Relaxed structures from a DFT study of the gas-phase protolysis MoF6 + HCOOH → Mo(HCOO)F5 + HF

They can include metastable forms and fragments. Learned potentials proposed many of the starting structures.

A free molecule (1 C, 5 F, 1 H, 1 Mo and 2 O atoms, singlet), relaxed in ωB97X-D3(BJ):
10
pbc="F F F"
Mo 0.594 0.691 -0.424
F 0.933 -0.387 -1.857
F 0.82 2.138 -1.509
F -1.189 0.807 -0.888
F 2.355 0.599 0.016
F 0.342 1.834 0.976
O 0.09 -0.746 0.601
C -1.032 -1.475 0.951
H -1.928 -1.068 0.441
O -0.985 -2.394 1.694
